Relaxed structures: Fm-3m Cu(100) on Fm-3m CaS(100)

5 cells of Cu(100) on 2 of CaS(100), with [031] along [001]; the film is strained by +0.7% and +0.7% in the plane and −1.0% along its normal. The learned potential PET-MAD placed the film on the substrate, for up to three pairs of terminations. DFT then relaxed up to 6 Å on each side of the interface, with the rest of the substrate held and the rest of the film rigid, and the same atoms of each slab alone.

The interface (Ca14Cu35S14), relaxed in r2SCAN+rVV10:
63
Lattice="4.0193 4.0193 0 -4.0193 4.0193 0 0 0 43.2" pbc="T T F"
S -2.006 2.008 6.677
S -2.006 6.027 6.677
Ca -4.016 4.017 6.758
Ca 0.003 4.017 6.758
Ca -2.007 2.009 9.517
Ca -2.007 6.028 9.517
S -4.019 4.019 9.552
S 0 4.019 9.552
Ca 0 0 12.374
S -2.01 2.01 12.374
S 2.01 2.01 12.374
Ca 0 4.019 12.374
S 0 0 15.216
Ca -2.01 2.01 15.216
Ca 2.01 2.01 15.216
S 0 4.019 15.216
Ca 0 0 18.058
S -2.01 2.01 18.058
S 2.01 2.01 18.058
Ca 0 4.019 18.058
Ca -2.005 2.007 20.893
S -4.015 4.017 20.883
S 0.004 4.018 20.869
Ca -2.005 6.027 20.893
Ca 0.008 4.017 23.637
Ca -4.011 4.016 23.694
S -2.001 2.006 23.765
S -2.002 6.027 23.766
Cu 0.838 2.37 26.082
Cu -1.63 3.21 26.09
Cu 1.675 4.841 26.08
Cu -0.793 5.676 26.087
Cu -3.997 4.024 26.415
Cu 0.024 4.024 27.771
Cu -0.785 1.665 27.912
Cu 2.38 3.217 27.911
Cu -2.336 4.832 27.914
Cu 0.83 6.382 27.913
Cu 0.817 2.422 29.661
Cu -1.579 3.229 29.661
Cu -3.997 4.024 29.656
Cu 1.625 4.818 29.661
Cu -0.772 5.626 29.661
Cu -0.781 1.613 31.432
Cu 2.434 3.22 31.432
Cu 0.023 4.024 31.432
Cu -2.389 4.828 31.432
Cu 0.827 6.436 31.432
Cu 0.827 2.417 33.167
Cu -1.585 3.22 33.167
Cu -3.996 4.024 33.167
Cu 1.631 4.828 33.167
Cu -0.781 5.632 33.167
Cu -0.783 1.61 34.928
Cu 2.433 3.218 34.928
Cu 0.021 4.022 34.928
Cu -2.39 4.826 34.928
Cu 0.825 6.433 34.928
Cu 0.826 2.413 36.628
Cu -1.586 3.217 36.628
Cu -3.997 4.021 36.628
Cu 1.63 4.825 36.628
Cu -0.782 5.629 36.628

The strained slab of Fm-3m Cu(100) alone (Cu35), relaxed in r2SCAN+rVV10:
35
Lattice="4.0193 4.0193 0 -4.0193 4.0193 0 0 0 24" pbc="T T F"
Cu 0.823 2.419 6.773
Cu -1.589 3.222 6.773
Cu -4 4.027 6.773
Cu 1.626 4.83 6.773
Cu -0.785 5.634 6.773
Cu -0.785 1.615 8.481
Cu 2.431 3.223 8.481
Cu 0.018 4.027 8.482
Cu -2.393 4.831 8.482
Cu 0.823 6.438 8.481
Cu 0.823 2.42 10.244
Cu -1.588 3.223 10.244
Cu -4 4.027 10.244
Cu 1.627 4.831 10.244
Cu -0.784 5.635 10.244
Cu -0.784 1.616 12.002
Cu 2.431 3.224 12.002
Cu 0.02 4.027 12.002
Cu -2.392 4.831 12.002
Cu 0.824 6.439 12.002
Cu 0.824 2.42 13.736
Cu -1.588 3.224 13.736
Cu -3.999 4.028 13.736
Cu 1.628 4.832 13.736
Cu -0.784 5.636 13.736
Cu -0.786 1.614 15.498
Cu 2.43 3.222 15.498
Cu 0.018 4.026 15.498
Cu -2.393 4.829 15.498
Cu 0.822 6.437 15.498
Cu 0.823 2.417 17.198
Cu -1.589 3.221 17.198
Cu -4 4.024 17.198
Cu 1.627 4.828 17.198
Cu -0.785 5.632 17.198
